Relaxed structures: Pm-3m LaB6(111) on R-3c TeO3(10-11)

3 cells of LaB6(111) on 4 of TeO3(10-11), with [11-2] along [1-210]; the film is strained by +3.9% and −3.9% in the plane and +0.2% along its normal. The learned potential PET-MAD placed the film on the substrate, for up to three pairs of terminations. DFT then relaxed up to 6 Å on each side of the interface, with the rest of the substrate held and the rest of the film rigid, and the same atoms of each slab alone.

The interface (90 B, 15 La, 108 O and 36 Te atoms), relaxed in r2SCAN+rVV10:
249
Lattice="-9.7661 0 0 -4.883 -9.1396 0 0 0 44.8" pbc="T T F"
O -9.447 -0.792 6.917
O -4.564 -0.792 6.917
O -13.605 -7.255 7.001
O -8.722 -7.255 7.001
O -9.93 -1.952 7.276
O -5.047 -1.952 7.276
Te -9.709 -8.213 8.168
Te -4.826 -8.213 8.168
Te -7.379 -3.536 8.199
Te -2.496 -3.536 8.199
O -8.93 -4.562 8.512
O -4.047 -4.562 8.512
O -11.422 -9.093 8.563
O -6.539 -9.093 8.563
O -10.499 -6.647 9.064
O -5.616 -6.647 9.064
O -8.019 -2.025 9.118
O -3.136 -2.025 9.118
O -11.322 -4.15 9.715
O -6.439 -4.15 9.715
O -13.765 -8.739 9.813
O -8.882 -8.739 9.813
Te -9.759 -5.243 10.176
Te -4.876 -5.243 10.176
Te -7.284 -0.601 10.239
Te -2.401 -0.601 10.239
O -13.056 -6.232 10.576
O -8.173 -6.232 10.576
O -10.604 -1.641 10.582
O -5.721 -1.641 10.582
O -9.028 -3.741 11.131
O -4.145 -3.741 11.131
O -11.418 -8.28 11.195
O -6.535 -8.28 11.195
O -10.611 -5.825 11.774
O -5.728 -5.825 11.774
O -8.164 -1.271 11.794
O -3.281 -1.271 11.794
Te -12.199 -6.841 12.228
Te -7.316 -6.841 12.228
Te -9.755 -2.29 12.218
Te -4.872 -2.29 12.218
O -13.771 -7.846 12.615
O -8.888 -7.846 12.615
O -11.334 -3.287 12.617
O -6.451 -3.287 12.617
O -8.011 -5.382 13.228
O -3.128 -5.382 13.228
O -5.57 -0.812 13.228
O -0.687 -0.812 13.228
O -11.33 -7.483 13.794
O -6.447 -7.483 13.794
O -8.889 -2.914 13.794
O -4.005 -2.914 13.794
Te -9.766 -8.483 14.234
Te -4.883 -8.483 14.234
Te -7.325 -3.913 14.234
Te -2.442 -3.913 14.234
O -10.644 -4.913 14.674
O -5.761 -4.913 14.674
O -8.202 -0.343 14.674
O -3.319 -0.343 14.674
O -9.08 -7.015 15.239
O -4.197 -7.015 15.239
O -6.638 -2.445 15.239
O -1.755 -2.445 15.239
O -10.644 -9.116 15.805
O -5.761 -9.116 15.805
O -8.202 -4.546 15.805
O -3.319 -4.546 15.805
Te -9.766 -5.546 16.245
Te -4.883 -5.546 16.245
Te -7.325 -0.976 16.245
Te -2.442 -0.976 16.245
O -11.33 -6.546 16.685
O -6.447 -6.546 16.685
O -8.889 -1.976 16.685
O -4.005 -1.976 16.685
O -12.894 -8.647 17.251
O -8.011 -8.647 17.251
O -10.453 -4.077 17.251
O -5.57 -4.077 17.251
O -8.889 -6.179 17.816
O -4.005 -6.179 17.816
O -6.447 -1.609 17.816
O -1.564 -1.609 17.816
Te -12.208 -7.179 18.256
Te -7.325 -7.179 18.256
Te -9.766 -2.609 18.256
Te -4.883 -2.609 18.256
O -10.644 -8.178 18.696
O -5.761 -8.178 18.696
O -8.202 -3.609 18.696
O -3.319 -3.609 18.696
O -11.521 -5.71 19.262
O -6.638 -5.71 19.262
O -9.08 -1.14 19.262
O -4.197 -1.14 19.262
O -13.08 -7.777 19.839
O -5.753 -3.229 19.844
O -8.217 -7.82 19.854
O -10.628 -3.233 19.854
Te -9.78 -8.839 20.296
Te -4.87 -8.792 20.257
Te -7.314 -4.245 20.259
Te -2.427 -4.228 20.272
O -8.854 -5.323 20.72
O -4.014 -5.19 20.747
O -1.562 -0.651 20.748
O -6.484 -0.638 20.831
O -8.063 -2.831 21.238
O -5.612 -7.325 21.258
O -10.491 -7.394 21.391
O -3.052 -2.78 21.39
O -8.925 -0.237 21.83
O -6.446 -4.861 21.89
O -11.272 -4.826 21.888
O -3.973 -0.299 21.922
Te -9.734 -5.907 22.275
Te -4.886 -5.907 22.286
Te -2.372 -1.256 22.336
Te -7.415 -1.379 22.354
O -5.564 -2.374 22.542
O -13.013 -6.906 22.614
O -8.264 -6.961 22.872
O -10.497 -2.163 22.895
O -9.031 -4.454 23.359
O -6.633 -8.996 23.544
O -4.064 -4.513 23.462
O -11.544 -8.958 23.846
O -5.65 -6.502 23.881
O -10.677 -6.301 23.973
O -3.184 -2.013 23.999
Te -4.856 -2.922 24.135
Te -12.255 -7.339 24.292
Te -10.275 -3.395 24.349
Te -7.411 -7.525 24.493
O -8.858 -2.598 25.207
O -8.805 -8.59 25.342
O -9.988 -0.744 26.633
O -5.028 -7.51 26.716
O -11.91 -5.752 26.699
O -9.784 -4.657 26.701
O -4.95 -3.913 26.756
B -14.359 -8.738 27.354
B -11.053 -4.797 27.418
La -9.004 -8.862 27.497
B -4.667 -2.67 27.534
B -6.166 -7.887 27.622
B -11.025 -6.633 27.564
B -9.584 -5.85 27.557
B -6.159 -3.594 27.558
La -8.832 -2.597 27.587
B -1.3 -0.437 27.591
B -6.107 -1.911 27.662
La -4.075 -5.748 28.093
B -13.104 -8.803 28.469
B -11.621 -7.912 28.493
B -6.804 -4.87 28.51
B -11.608 -3.547 28.467
B -3.335 -2.655 28.504
B -1.87 -1.744 28.517
B -6.733 -0.592 28.496
B -6.777 -6.651 28.566
B -8.276 -5.805 28.564
B -11.12 -8.791 29.921
B -12.637 -7.923 29.938
B -2.838 -3.587 29.927
B -11.101 -2.691 29.913
B -7.749 -0.559 29.93
B -7.755 -6.646 30
B -6.278 -5.728 29.974
B -7.77 -4.848 29.968
B -2.845 -1.8 29.964
La -5.594 -8.813 30.469
La -10.462 -5.761 30.484
La -5.585 -2.678 30.49
B -9.834 -8.797 30.947
B -8.336 -7.91 30.934
B -13.218 -6.646 30.904
B -4.955 -5.73 30.95
B -3.439 -4.852 30.898
B -8.338 -3.588 30.919
B -9.827 -2.689 30.942
B -8.328 -1.812 30.905
B -3.447 -0.549 30.925
B -12.694 -5.751 32.344
B -7.821 -8.801 32.362
B -9.318 -7.903 32.381
B -4.437 -6.639 32.365
B -4.422 -4.841 32.369
B -9.322 -3.588 32.369
B -7.817 -2.7 32.351
B -9.31 -1.794 32.369
B -4.439 -0.551 32.375
La -12.037 -8.789 32.864
La -7.154 -5.743 32.864
La -2.271 -2.696 32.864
B -5.037 -7.882 33.34
B -9.9 -6.64 33.34
B -9.92 -4.835 33.34
B -5.017 -3.593 33.34
B -5.037 -1.789 33.34
B -9.9 -0.547 33.34
B -6.513 -8.802 33.353
B -11.396 -5.756 33.353
B -6.513 -2.709 33.353
B -14.284 -8.792 34.779
B -6.011 -7.895 34.791
B -10.892 -6.646 34.79
B -9.401 -5.746 34.779
B -10.894 -4.848 34.791
B -6.009 -3.599 34.79
B -4.518 -2.699 34.779
B -6.011 -1.802 34.791
B -1.126 -0.553 34.79
La -8.775 -8.784 35.202
La -3.892 -5.737 35.202
La -8.775 -2.691 35.202
B -12.974 -8.792 35.779
B -11.502 -7.907 35.755
B -6.619 -6.634 35.757
B -8.091 -5.746 35.779
B -6.619 -4.86 35.755
B -11.502 -3.588 35.757
B -3.208 -2.699 35.779
B -1.736 -1.814 35.755
B -6.619 -0.541 35.757
B -10.994 -8.794 37.223
B -6.111 -5.747 37.223
B -10.994 -2.7 37.223
B -12.458 -7.913 37.251
B -7.573 -6.627 37.255
B -7.575 -4.867 37.251
B -2.69 -3.58 37.255
B -2.692 -1.82 37.251
B -7.573 -0.533 37.255
La -5.457 -8.789 37.563
La -10.34 -5.743 37.563
La -5.457 -2.696 37.563
B -9.576 -8.79 37.972
B -8.198 -7.977 37.974
B -13.083 -6.562 37.968
B -4.693 -5.743 37.972
B -3.315 -4.93 37.974
B -8.2 -3.515 37.968
B -9.576 -2.697 37.972
B -8.198 -1.884 37.974
B -3.317 -0.469 37.968

The slab of R-3c TeO3(10-11) alone (108 O and 36 Te atoms), relaxed in r2SCAN+rVV10:
144
Lattice="-9.7661 0 0 -4.883 -9.1396 0 0 0 32" pbc="T T F"
O -13.605 -7.255 6.646
O -8.722 -7.255 6.646
O -9.447 -0.792 6.563
O -4.564 -0.792 6.563
O -9.93 -1.952 6.921
O -5.047 -1.952 6.921
Te -9.709 -8.213 7.813
Te -4.826 -8.213 7.813
Te -7.379 -3.536 7.845
Te -2.496 -3.536 7.845
O -11.422 -9.093 8.208
O -6.539 -9.093 8.208
O -8.93 -4.562 8.157
O -4.047 -4.562 8.157
O -10.499 -6.647 8.709
O -5.616 -6.647 8.709
O -8.019 -2.025 8.763
O -3.136 -2.025 8.763
O -11.322 -4.15 9.36
O -6.439 -4.15 9.36
O -13.765 -8.739 9.458
O -8.882 -8.739 9.458
Te -9.759 -5.243 9.821
Te -4.876 -5.243 9.821
Te -7.284 -0.601 9.884
Te -2.401 -0.601 9.884
O -13.056 -6.232 10.221
O -8.173 -6.232 10.221
O -10.604 -1.641 10.227
O -5.721 -1.641 10.227
O -11.418 -8.28 10.84
O -6.535 -8.28 10.84
O -9.028 -3.741 10.777
O -4.145 -3.741 10.777
O -10.611 -5.825 11.42
O -5.728 -5.825 11.42
O -8.164 -1.271 11.44
O -3.281 -1.271 11.44
Te -12.199 -6.841 11.873
Te -7.316 -6.841 11.873
Te -9.755 -2.29 11.863
Te -4.872 -2.29 11.863
O -13.771 -7.846 12.26
O -8.888 -7.846 12.26
O -11.334 -3.287 12.263
O -6.451 -3.287 12.263
O -8.011 -5.382 12.873
O -3.128 -5.382 12.873
O -5.57 -0.812 12.873
O -0.687 -0.812 12.873
O -11.33 -7.483 13.439
O -6.447 -7.483 13.439
O -8.889 -2.914 13.439
O -4.005 -2.914 13.439
Te -9.766 -8.483 13.879
Te -4.883 -8.483 13.879
Te -7.325 -3.913 13.879
Te -2.442 -3.913 13.879
O -10.644 -4.913 14.319
O -5.761 -4.913 14.319
O -8.202 -0.343 14.319
O -3.319 -0.343 14.319
O -9.08 -7.015 14.885
O -4.197 -7.015 14.885
O -6.638 -2.445 14.885
O -1.755 -2.445 14.885
O -10.644 -9.116 15.45
O -5.761 -9.116 15.45
O -8.202 -4.546 15.45
O -3.319 -4.546 15.45
Te -9.766 -5.546 15.89
Te -4.883 -5.546 15.89
Te -7.325 -0.976 15.89
Te -2.442 -0.976 15.89
O -11.33 -6.546 16.33
O -6.447 -6.546 16.33
O -8.889 -1.976 16.33
O -4.005 -1.976 16.33
O -12.894 -8.647 16.896
O -8.011 -8.647 16.896
O -10.453 -4.077 16.896
O -5.57 -4.077 16.896
O -8.889 -6.179 17.462
O -4.005 -6.179 17.462
O -6.447 -1.609 17.462
O -1.564 -1.609 17.462
Te -12.208 -7.179 17.902
Te -7.325 -7.179 17.902
Te -9.766 -2.609 17.902
Te -4.883 -2.609 17.902
O -10.644 -8.178 18.342
O -5.761 -8.178 18.342
O -8.202 -3.609 18.342
O -3.319 -3.609 18.342
O -11.521 -5.71 18.907
O -6.638 -5.71 18.907
O -9.08 -1.14 18.907
O -4.197 -1.14 18.907
O -13.081 -7.802 19.486
O -8.196 -7.804 19.486
O -10.656 -3.238 19.478
O -5.773 -3.239 19.478
Te -9.759 -8.809 19.905
Te -4.876 -8.808 19.906
Te -7.339 -4.247 19.951
Te -2.455 -4.245 19.951
O -6.44 -0.688 20.314
O -1.554 -0.69 20.318
O -8.923 -5.199 20.428
O -4.04 -5.194 20.439
O -10.5 -7.36 20.868
O -5.612 -7.359 20.872
O -7.996 -2.752 20.998
O -3.11 -2.752 21.002
O -11.316 -4.844 21.533
O -6.433 -4.849 21.533
O -8.891 -0.292 21.512
O -4.011 -0.296 21.511
Te -7.278 -1.219 21.93
Te -2.396 -1.218 21.933
Te -9.821 -5.971 21.984
Te -4.937 -5.971 21.994
O -8.194 -6.858 22.348
O -10.568 -2.317 22.302
O -5.685 -2.321 22.286
O -13.074 -6.844 22.37
O -11.409 -9.007 22.977
O -6.535 -9.001 22.978
O -9.07 -4.535 23.148
O -4.207 -4.534 23.179
O -10.689 -6.581 23.515
O -5.814 -6.581 23.523
O -7.986 -2.067 23.578
O -3.107 -2.065 23.581
Te -9.635 -2.898 23.797
Te -4.765 -2.881 23.797
Te -12.441 -7.556 24.079
Te -7.569 -7.538 24.067
O -13.699 -8.777 24.446
O -8.802 -8.776 24.471
O -7.618 -6.298 25.349
O -12.428 -6.354 25.394
O -10.349 -2.832 25.404
O -5.514 -2.736 25.383

The strained slab of Pm-3m LaB6(111) alone (90 B and 15 La atoms), relaxed in r2SCAN+rVV10:
105
Lattice="-9.7661 0 0 -4.883 -9.1396 0 0 0 24" pbc="T T F"
B -14.373 -9.04 6.843
B -9.49 -5.994 6.843
B -4.607 -2.947 6.843
B -5.995 -8.217 6.871
B -10.884 -6.798 6.851
B -10.879 -5.171 6.871
B -6.001 -3.751 6.852
B -5.996 -2.124 6.871
B -1.118 -0.705 6.852
La -8.718 -9.012 7.295
La -3.836 -5.966 7.295
La -8.719 -2.919 7.295
B -12.978 -9.031 7.648
B -11.499 -8.143 7.607
B -6.604 -6.87 7.626
B -8.095 -5.985 7.648
B -6.616 -5.097 7.607
B -11.487 -3.823 7.626
B -3.212 -2.938 7.648
B -1.733 -2.05 7.607
B -6.604 -0.776 7.626
B -10.97 -9.015 9.075
B -12.461 -8.124 9.095
B -7.575 -6.873 9.1
B -6.087 -5.969 9.075
B -7.578 -5.078 9.096
B -2.693 -3.826 9.1
B -10.97 -2.922 9.075
B -2.695 -2.031 9.095
B -7.575 -0.78 9.1
La -5.413 -9.036 9.654
La -10.296 -5.992 9.654
La -5.414 -2.944 9.654
B -9.672 -9.015 10.087
B -8.163 -8.126 10.068
B -13.051 -6.871 10.063
B -4.79 -5.969 10.087
B -3.28 -5.079 10.068
B -8.168 -3.824 10.063
B -9.672 -2.922 10.087
B -8.163 -2.033 10.068
B -3.285 -0.778 10.063
B -7.657 -9.027 11.502
B -9.148 -8.124 11.522
B -4.275 -6.869 11.516
B -12.541 -5.98 11.503
B -4.265 -5.078 11.522
B -9.158 -3.822 11.516
B -7.657 -2.934 11.503
B -9.148 -2.031 11.522
B -4.275 -0.775 11.516
La -11.877 -9.02 12.012
La -6.994 -5.973 12.012
La -2.111 -2.927 12.012
B -6.352 -9.033 12.502
B -4.877 -8.113 12.488
B -9.739 -6.87 12.488
B -11.236 -5.986 12.502
B -9.76 -5.066 12.488
B -4.856 -3.824 12.488
B -6.352 -2.94 12.502
B -4.877 -2.019 12.488
B -9.739 -0.777 12.488
B -14.124 -9.023 13.927
B -5.851 -8.125 13.939
B -10.732 -6.876 13.938
B -9.241 -5.976 13.927
B -10.734 -5.079 13.939
B -5.849 -3.83 13.938
B -4.358 -2.93 13.927
B -5.851 -2.032 13.939
B -0.966 -0.783 13.938
La -8.615 -9.014 14.35
La -3.732 -5.968 14.35
La -8.615 -2.921 14.35
B -12.814 -9.023 14.927
B -11.342 -8.137 14.903
B -6.458 -6.865 14.905
B -7.931 -5.976 14.927
B -6.459 -5.091 14.903
B -11.341 -3.818 14.905
B -3.048 -2.93 14.927
B -1.576 -2.044 14.903
B -6.458 -0.772 14.905
B -10.834 -9.024 16.371
B -12.298 -8.144 16.399
B -7.412 -6.857 16.403
B -5.951 -5.978 16.371
B -7.415 -5.098 16.399
B -2.529 -3.811 16.403
B -10.834 -2.931 16.371
B -2.532 -2.051 16.399
B -7.412 -0.764 16.403
La -5.297 -9.02 16.712
La -10.18 -5.973 16.712
La -5.297 -2.927 16.712
B -9.416 -9.021 17.12
B -8.038 -8.207 17.122
B -12.922 -6.792 17.117
B -4.533 -5.974 17.12
B -3.155 -5.161 17.122
B -8.039 -3.746 17.117
B -9.416 -2.927 17.12
B -8.038 -2.114 17.122
B -3.156 -0.699 17.117
